Relaxed structures: amorphous Ge24As16Se30Te30

A learned potential made each cell by melting and quenching, and DFT then relaxed it at 0 K.

A cell of the glass, with its volume free (16 As, 24 Ge, 30 Se and 30 Te atoms), relaxed in r2SCAN+rVV10:
100
Lattice="14.5443 0 0 0 14.5443 0 0 0 14.5443" pbc="T T T"
Te 0.422 8.521 0.377
Se 2.885 12.489 0.641
Ge 1.374 6.065 0.711
Ge 8.872 8.459 0.766
Ge 0.558 13.065 0.795
As 12.591 7.466 0.928
Ge 3.855 6.279 1.181
Ge 11.106 9.391 1.238
As 12.625 1.4 1.478
Te 8.477 6.024 1.576
Te 7.884 12.004 1.603
Se 0.36 0.711 1.704
Te 4.777 3.995 2.047
Te 6.856 9.501 1.972
As 11.178 13.95 1.998
Se 13.866 11.558 2.104
Ge 1.41 10.167 2.433
Te 5.312 0.441 2.622
Se 3.712 7.932 2.838
Se 0.641 5.415 2.914
Ge 3.642 13.005 2.87
Te 11.4 4.509 3.237
Ge 12.937 6.703 3.271
Te 9.425 0.875 3.378
Te 10.743 10.544 3.577
As 9.017 6.349 4.188
Se 1.775 13.41 4.305
Te 3.164 3.624 4.379
Se 0.293 8.897 4.364
Te 4.906 11.294 4.436
Se 7.353 3.846 4.532
Ge 2.088 6.903 4.502
Se 14.259 2.635 4.803
Te 10.959 8.117 4.842
Se 5.737 0.375 5.144
Te 7.172 8.092 5.262
Ge 10.874 1.496 5.464
Ge 5.382 2.712 5.46
As 12.275 13.989 5.502
As 12.221 3.578 5.563
Ge 2.766 11.843 5.813
As 1.178 9.954 6.471
Se 14.494 5.977 6.642
Se 8.92 12.255 6.616
Ge 1.009 3.656 6.722
Ge 8.196 3.673 6.79
Te 14.438 14.335 6.927
Se 3.013 8.51 7.024
Se 12.445 10.634 6.974
Ge 11.165 12.649 7.215
Ge 4.767 5.765 7.256
Se 9.463 1.761 7.387
Se 9.483 5.498 7.645
Ge 8.029 7.416 7.615
Se 3.025 13.16 7.799
Se 5.964 10.621 7.924
Te 5.881 3.303 8.016
Ge 1.574 6.854 8.131
Ge 8.234 11.032 8.566
Se 6.542 14.443 8.603
Te 13.914 2.551 8.677
Se 2.934 5.071 8.83
Se 9.439 8.947 8.773
Ge 5.098 12.635 8.891
Te 6.006 7.223 9.269
As 12.882 7.844 9.431
As 12.535 10.334 9.367
As 0.269 11.19 9.454
As 14.098 13.587 9.455
Te 11.503 13.68 9.599
Se 0.674 7.843 10.083
Te 13.034 4.438 10.512
Ge 6.618 4.892 10.552
Se 8.852 1.778 10.784
Se 4.814 1.912 10.85
Te 8.404 12.104 10.89
Ge 6.783 0.288 11.11
Te 4.127 12.312 11.283
As 0.743 4.541 11.87
Te 11.951 7.467 11.867
Te 1.239 1.915 11.996
Se 8.402 5.481 12.068
As 10.54 9.77 12.128
Te 0.21 10.77 12.059
Te 4.38 5.398 12.169
As 6.056 10.805 12.278
Ge 8.635 3.184 12.628
Te 14.439 13.419 12.845
Ge 4.823 2.862 12.957
Se 8.503 8.791 12.99
Te 3.842 9.084 13.187
As 11.847 1.179 13.629
As 5.353 7.124 13.946
Se 11.484 10.907 14.03
Te 6.247 12.775 14.027
Te 10.722 3.509 14.138
Se 14.301 4.77 14.054
Se 6.856 2.552 14.176
Te 2.695 2.226 14.324
Se 10.098 14.221 14.401

A cell of the glass, with its volume free (16 As, 24 Ge, 30 Se and 30 Te atoms), relaxed in r2SCAN+rVV10:
100
Lattice="14.5562 0 0 0 14.5562 0 0 0 14.5562" pbc="T T T"
Ge 4.622 10.911 0.087
Se 1.473 2.589 0.204
Te 7.627 4.261 0.244
Te 7.391 0.375 0.286
Te 12.73 12.419 0.281
Se 12.506 1.617 0.424
Ge 11.531 9.576 0.624
Ge 2.585 4.631 0.71
Se 4.425 8.674 0.903
Te 9.6 7.41 1.097
Ge 2.102 8.814 1.361
Se 3.794 12.627 1.517
Te 0.907 6.501 1.683
As 10.607 12.939 1.822
As 11.563 5.808 1.885
Se 9.843 10.685 2.078
As 8.636 2.983 2.33
Se 13.232 9.027 2.404
Se 0.792 0.063 2.505
As 14.229 12.536 2.499
Ge 13.548 1.613 2.61
Te 4.985 1.693 2.847
Ge 3.761 4.015 2.797
Te 5.525 5.944 3.016
Se 13.998 3.823 3.104
As 10.498 4.249 3.459
Se 1.932 9.87 3.498
Ge 3.791 11.389 3.54
Ge 11.616 7.658 3.703
Te 5.951 9.989 3.847
As 12.101 12.902 3.804
Ge 7.32 4.314 3.951
Se 12.015 0.704 4.199
Te 8.551 13.58 4.376
Te 2.144 4.118 4.862
Se 9.04 5.666 4.857
Se 13.472 6.691 5.149
Te 3.513 13.363 5.235
Ge 7.373 11.475 5.365
As 13.848 10.175 5.66
Te 6.158 2.785 5.763
Se 8.945 9.752 5.898
Te 12.672 3.292 6.344
As 1.076 8.471 6.298
Ge 4.22 4.521 6.393
Te 5.303 6.886 6.432
Se 14.467 12.27 6.607
As 9.935 13.82 6.617
Se 3.011 9.788 6.91
Se 9.152 1.512 7.043
As 12.204 5.799 7.001
Ge 2.236 11.989 7.048
Se 6.398 12.56 7.263
Te 12.1 9.253 7.641
Te 0.648 1.207 8.058
Ge 11.106 2.307 8.19
Ge 8.255 9.385 8.167
Ge 14.438 8.254 8.448
Te 5.297 0.91 8.524
As 8.359 13.134 8.471
Se 3.393 4.412 8.653
Se 9.07 7.199 8.676
Ge 3.002 2.101 8.812
Se 5.991 9.704 8.78
Te 14.077 5.737 8.853
Ge 5.368 7.425 9.004
Se 12.064 0.287 9.128
Se 2.892 12.563 9.296
Se 9.304 11.106 9.465
Se 10.734 4.173 9.599
Te 12.529 11.041 9.739
Te 2.99 7.639 10.048
Se 0.356 9.957 10.04
Ge 1.294 14.151 10.014
Ge 7.329 6.57 10.218
Se 6.942 4.23 10.299
Se 8.839 1.151 10.988
As 5.363 0.843 11.157
Ge 9.031 3.519 11.169
Te 5.742 12.787 11.295
Te 2.72 1.463 11.412
Ge 12.464 0.707 11.485
Te 13.731 2.983 11.637
Te 11.83 7.188 11.718
Te 14.182 13.232 11.863
Se 0.614 6.277 12.144
Se 7.655 7.605 12.324
Te 3.153 11.07 12.519
As 2.792 7.201 12.645
Te 9.923 12.612 12.672
As 10.287 0.646 12.848
Ge 9.747 6.665 13.103
Te 4.179 5.003 13.225
Ge 7.382 12.834 13.335
As 9.826 4.213 13.417
Ge 13.734 7.578 13.676
Te 0.888 10.15 14.006
As 13.83 3.495 14.257
Te 4.777 1.257 14.543
Se 6.984 10.8 14.486

A cell of the glass, with its volume free (16 As, 24 Ge, 30 Se and 30 Te atoms), relaxed in r2SCAN+rVV10:
100
Lattice="14.7271 0 0 0 14.7271 0 0 0 14.7271" pbc="T T T"
Te 8.255 3.878 0.295
As 3.737 1.355 0.489
Te 5.313 9.227 0.515
Se 11.894 14.32 0.645
Te 4.3 5.251 0.672
Te 13.24 7.488 0.847
Te 1.324 7.835 0.791
Te 9.074 11.27 0.951
Te 9.937 7.284 1.295
Se 12.155 3.754 1.367
Se 13.975 11.476 1.897
Te 2.375 2.955 2.068
Ge 6.309 14.091 2.066
Se 8.681 14.193 2.434
Ge 13.204 9.344 2.636
Te 2.957 13.258 2.863
Se 5.792 1.573 3.004
Ge 1.754 7.879 3.33
Se 14.594 0.167 3.424
Se 8.924 3.388 3.401
Ge 11.314 3.954 3.546
Se 3.38 9.602 3.604
Se 5.304 12.57 3.599
Ge 2.173 0.907 3.765
Se 11.17 9.64 3.814
Ge 7.988 1.221 3.879
Te 6.805 7.173 4.064
Se 2.659 5.801 4.159
Te 10.782 6.387 4.215
As 11.585 12.007 4.232
Se 14.522 8.552 4.488
Se 11.145 0.334 4.583
Se 13.169 3.516 5.009
Ge 13.307 1.146 5.107
Ge 4.528 6.64 5.364
Ge 8.485 5.474 5.555
Se 13.493 11.82 5.715
Ge 4.124 9.025 5.79
Te 6.674 9.641 5.835
As 7.984 0.18 6.106
Te 9.662 11.794 6.06
As 4.804 0.182 6.285
Te 2.617 1.59 6.277
As 10.234 0.911 6.763
Te 2.404 12.331 6.753
Se 5.157 5.03 6.994
Se 13.772 0.715 7.394
Te 6.488 1.849 7.439
As 11.741 5.495 7.392
As 2.513 9.816 7.483
Ge 12.854 13.223 7.49
Te 9.656 7.147 7.656
Se 1.805 6.303 7.894
As 10.428 13.413 7.915
Se 13.229 8.966 8.076
Te 6.18 11.634 8.093
As 4.214 13.468 8.26
Ge 3.988 5.997 8.859
Se 11.349 3.685 8.987
Ge 4.361 9.971 9.107
As 8.982 3.872 9.161
Ge 12.817 6.873 9.166
Se 5.385 7.859 9.51
Te 14.116 12.483 9.62
Ge 2.736 2.754 9.709
Ge 0.434 6.296 9.856
Ge 12.644 10.346 9.91
Se 10.297 10.453 9.857
As 8.877 6.236 10.009
Te 0.242 3.734 10.566
Se 4.184 4.542 10.712
As 1.341 9.722 10.819
Se 2.778 0.76 11.18
Te 11.154 6.722 11.201
Te 3.568 10.953 11.37
Ge 8.84 2.888 11.456
Se 7.346 1.073 11.59
Se 1.656 7.379 11.597
Se 10.844 13.576 11.64
Te 7.353 11.101 11.923
Se 12.992 9.236 12.034
Ge 9.957 11.433 12.027
Te 11.197 2.349 12.414
Se 7.895 4.766 12.621
As 14.3 12.579 12.881
As 0.25 10.208 12.979
Te 0.542 4.223 13.288
Te 4.718 7.246 13.443
Ge 2.066 0.745 13.462
Ge 10.215 0.107 13.609
Se 8.924 7.92 13.575
Te 5.052 3.12 13.778
Te 14.419 1.686 13.967
Ge 7.675 0.827 14.052
As 10.964 10.346 14.085
Ge 7.589 9.786 14.167
Te 1.764 12.986 14.239
Te 5.859 13.469 14.339
As 10.617 4.965 14.705
Ge 12.627 12.156 14.688

A cell of the glass, with its volume free (16 As, 24 Ge, 30 Se and 30 Te atoms), relaxed in r2SCAN+rVV10:
100
Lattice="14.5297 0 0 0 14.5297 0 0 0 14.5297" pbc="T T T"
As 2.359 2.355 0.013
Ge 11.973 13.439 0.09
Se 0.794 10.995 0.505
Se 13.686 7.426 0.668
Te 6.334 10.66 0.671
Te 8.141 1.961 0.959
Se 2.751 5.959 1.087
Se 3.69 13.2 1.15
Te 11.606 3.061 1.436
Ge 13.086 9.656 1.615
Te 14.299 13.926 1.668
As 8.791 6.754 1.811
As 4.628 7.182 2.032
Te 10.021 9.093 2.073
Ge 14.199 3.074 2.168
Ge 2.419 11.489 2.21
Se 10.587 13.463 2.187
Ge 0.782 6.806 2.262
As 5.299 1.706 2.634
Te 2.512 1.884 2.642
Ge 3.548 9.302 2.693
Se 5.627 4.044 2.809
Ge 11.289 1.047 3.029
As 10.464 5.945 3.524
Ge 3.164 4.424 3.652
Se 0.094 5.021 3.682
Se 1.58 8.422 3.837
Te 7.268 13.313 3.833
Te 5.598 9.343 4.356
Ge 1.433 12.056 4.442
Se 13.606 11.739 4.543
Se 13.144 1.039 4.605
As 10.355 8.231 4.567
Se 9.567 1.477 4.674
Se 8.629 4.925 4.739
Se 12.722 7.951 4.917
Te 5.558 0.872 5.135
Se 1.77 14.217 5.372
As 6.115 11.65 5.526
Ge 9.488 12.706 5.582
Ge 11.418 1.636 6.121
Te 3.222 2.558 6.073
Ge 13.292 9.96 6.08
Se 8.17 10.662 6.227
Te 5.672 5.476 6.338
Te 2.719 10.857 6.435
Ge 9.56 5.021 6.899
Te 12.114 4.178 6.975
Te 11.365 10.911 7.574
As 1.838 13.16 7.559
Se 8.779 13.964 7.698
Ge 3.875 4.361 7.808
Te 9.437 7.459 7.85
Te 0.578 9.128 7.755
Ge 6.839 7.077 8.036
As 12.837 13.036 8.011
Ge 10.963 0.184 8.094
Se 8.334 3.334 8.091
Te 1.522 5.456 8.064
Se 5.411 8.929 8.289
Te 0.279 1.186 8.636
Se 3.783 14.218 8.572
Te 12.883 7.475 8.679
As 5.217 12.34 8.914
Ge 1.019 3.496 9.635
Ge 11.966 3.541 9.629
As 4.751 3.24 9.873
Te 8.922 10.493 10.043
Se 11.059 1.399 10.159
Ge 8.564 4.318 10.212
Se 13.107 12.549 10.345
Se 7.187 6.35 10.478
Te 6.896 13.696 10.478
Te 3.631 11.028 10.604
Se 10.668 5.235 10.682
As 5.28 8.993 10.721
Se 13.772 4.277 10.964
Ge 14.416 14.44 10.987
Te 3.376 7.195 11.129
Se 2.751 3.031 11.202
Te 12.754 8.712 11.159
Ge 5.112 5.25 11.278
As 10.176 8.54 11.364
Se 7.903 2.658 11.699
Se 1.741 13.591 12.234
As 8.39 11.381 12.445
Te 9.68 13.672 12.641
Se 13.486 1.21 12.739
Te 5.546 14.447 12.814
As 9.962 9.718 13.553
Ge 7.927 3.869 13.785
Te 5.42 4.644 13.842
As 4.345 11.745 13.805
Te 2.523 9.437 13.892
Se 12.099 10.808 13.936
Ge 0.84 0.417 14.045
Te 9.73 5.816 14.031
Te 5.97 7.981 14.416
Se 0.55 3.913 14.513
Ge 7.71 14.02 14.517

A cell of the glass, with its volume free (16 As, 24 Ge, 30 Se and 30 Te atoms), relaxed in r2SCAN+rVV10:
100
Lattice="14.5831 0 0 0 14.5831 0 0 0 14.5831" pbc="T T T"
Te 4.328 4.029 0.116
Ge 9.042 10.362 0.072
Se 0.691 4.944 0.241
As 14.032 6.997 0.172
Se 9.753 12.621 0.198
Ge 7.413 13.145 0.341
As 7.003 1.006 0.412
Se 6.273 7.045 0.71
Te 4.357 0.708 1.061
Se 12.965 13.929 1.072
Te 1.475 8.377 1.315
Te 3.424 11.37 1.265
Ge 11.359 1.05 1.366
Se 9.617 4.69 1.604
Se 12.531 3.065 1.886
Te 7.101 4.967 1.991
As 7.544 9.83 2.022
Ge 11.421 8.919 2.237
Te 6.791 12.231 2.713
Ge 14.465 0.435 2.792
Se 12.393 6.809 2.842
Te 13.434 10.517 3.065
Se 1.501 13.131 3.145
Te 9.738 0.268 3.295
Te 1.408 5.131 3.769
Te 9.474 9.572 3.79
Te 3.968 4.008 4.183
As 11.672 12.215 4.258
As 13.733 8.113 4.425
Te 6.595 1.882 4.461
As 6.395 7.339 4.694
As 9.189 2.378 4.815
Se 13.098 14.134 4.855
Ge 0.896 13.369 5.442
Te 3.476 9.484 5.515
Se 8.448 6.548 5.64
Se 4.352 13.131 5.782
Ge 4.819 5.806 5.876
Se 11.851 8.056 5.892
Se 1.747 1.02 5.991
As 6.036 9.381 6.056
As 0.876 5.878 6.211
Ge 6.077 0.042 6.302
Se 7.994 13.177 6.261
Se 0.303 10.062 6.522
Ge 2.895 7.186 6.619
Se 13.393 2.836 6.775
Te 11.206 11.815 7.011
Te 9.566 1.385 7.294
Se 2.08 4.14 7.412
Ge 12.743 9.701 7.362
Se 5.889 4.599 7.619
Ge 1.195 12.099 7.741
Ge 0.239 1.213 7.76
Ge 7.578 6.237 7.818
Te 9 9.916 7.926
Ge 11.502 2.932 8.176
Se 13.765 13.657 8.204
Se 11.286 5.312 8.261
Ge 3.922 13.376 8.272
Ge 7.766 12.207 8.459
Te 5.491 1.035 8.582
Te 6.402 8.495 8.552
Te 2.46 7.624 9.164
Se 5.584 11.694 9.186
Ge 9.232 5.414 9.436
Ge 2.057 5.075 9.604
Se 1.381 1.565 9.843
Te 12.828 8.859 9.797
Te 9.079 13.671 10.238
Se 11.986 1.854 10.251
Te 0.193 10.786 10.3
Te 8.217 3.273 10.491
Te 11.163 11.829 10.451
As 4.017 3.925 10.699
Se 14.45 4.969 10.684
Ge 13.523 13.211 10.773
Ge 14.135 2.643 10.936
Te 5.209 6.109 11.36
Te 9.199 6.895 11.556
Te 3.371 9.826 12.137
Te 2.995 13.367 12.145
Te 6.467 1.113 12.393
Se 14.511 7.883 12.508
As 7.827 4.846 12.583
Se 7.932 10.202 12.553
As 2.745 3.255 12.76
As 6.333 11.996 12.942
Se 11.888 4.907 13.037
Ge 3.911 1.059 13.079
Se 14.103 1.625 13.127
Ge 1.215 9.541 13.592
Te 10.018 1.357 13.701
Ge 9.816 3.982 13.873
As 4.359 6.491 13.897
Se 14.564 11.579 13.89
As 5.021 10.237 14.147
Ge 13.405 3.58 14.299
Se 10.883 8.846 14.526
As 1.815 13.013 14.485

A cell of the glass, with its volume free (16 As, 24 Ge, 30 Se and 30 Te atoms), relaxed in r2SCAN+rVV10:
100
Lattice="14.6477 0 0 0 14.6477 0 0 0 14.6477" pbc="T T T"
Ge 14.091 7.761 0.04
Te 2.8 5.195 0.535
Se 1.972 13.597 0.494
Se 4.584 10.437 0.699
Se 13.668 5.541 0.763
Se 0.29 2.089 0.905
Ge 9.523 11.932 0.953
Ge 5.986 3.155 1.109
Ge 5.256 5.551 1.411
Te 9.741 4.266 1.552
Te 0.968 9.069 1.7
Te 8.229 1.983 1.891
Se 7.445 12.442 2.025
Te 4.822 0.947 2.099
As 11.37 10.797 2.246
Ge 13.123 0.976 2.469
Se 8.239 8.443 2.51
Se 1.689 5.317 2.847
Se 14.14 13.418 2.948
Ge 1.219 2.972 2.97
Te 4.316 12.682 3.344
Se 10.434 14.366 3.445
As 12.512 7.459 3.583
As 2.706 1.124 3.68
As 14.027 9.446 3.79
Ge 9.787 9.72 3.792
Ge 12.091 12.619 3.777
Te 4.933 6.423 3.875
Ge 8.471 13.086 4.054
As 8.066 4.842 4.385
Ge 7.422 7.189 4.368
Te 14.016 2.403 4.67
Te 10.653 4.477 5.088
Se 11.026 8.335 5.277
Te 7.045 0.162 5.445
Te 13.784 6.085 5.447
Se 8.668 11.126 5.37
Se 3.836 2.257 5.451
As 9.413 1.927 5.59
Se 3.334 10.097 5.713
Te 0.709 8.384 5.846
Ge 3.88 12.423 5.815
As 6.623 4.341 6.311
Te 12.604 12.11 6.323
Se 7.583 8.157 6.508
Se 1.958 13.588 6.649
Se 11.29 0.988 6.757
As 10.441 13.363 6.967
Se 4.044 6.863 7.171
Ge 3.053 0.931 7.293
Ge 5.766 13.322 7.258
As 10.445 4.968 7.716
As 4.39 9.162 7.7
Te 8.42 3.12 7.823
Ge 6.423 6.424 7.805
Te 1.212 2.555 8.187
Se 12.217 3.499 8.423
Te 6.99 11.385 8.554
Se 4.911 0.38 8.719
Se 0.333 6.394 8.787
As 13.244 8.082 8.986
Ge 10.939 13.717 9.348
Se 2.719 9.412 9.397
As 13.132 0.193 9.675
Te 14.398 12.573 9.77
Ge 13.365 5.017 9.874
Se 5.278 3.858 10.012
Se 8.874 0.026 10.2
Ge 3.823 11.393 10.38
Se 11.851 6.71 10.49
Te 7.206 5.377 10.597
Ge 8.311 12.399 10.585
Ge 1.744 2.976 10.696
Te 10.869 11.433 10.739
Te 14.254 9.507 10.998
Te 3.239 5.078 11.087
Se 14.284 3.677 11.648
Se 5.661 9.848 11.624
Te 2.596 0.776 11.708
Te 12.743 0.594 12.233
Te 9.685 2.818 12.353
Se 2.296 11.181 12.422
Ge 0.575 13.232 12.45
Te 0.874 7.566 12.498
Ge 7.048 11.611 12.583
Ge 11.719 12.906 12.895
As 7.729 4.417 13.099
Te 5.628 13.682 13.199
Se 5.846 2.942 13.366
As 12.176 5.2 13.528
As 4.35 8.84 13.558
Te 8.645 10.102 13.947
Te 11.815 8.863 13.963
Ge 3.627 12.262 14.107
Se 10.376 6.652 14.17
Te 6.303 7.15 14.247
Te 13.502 11.586 14.153
Se 9.959 13.808 14.188
As 11.27 3.081 14.441
Ge 2.659 1.315 14.569
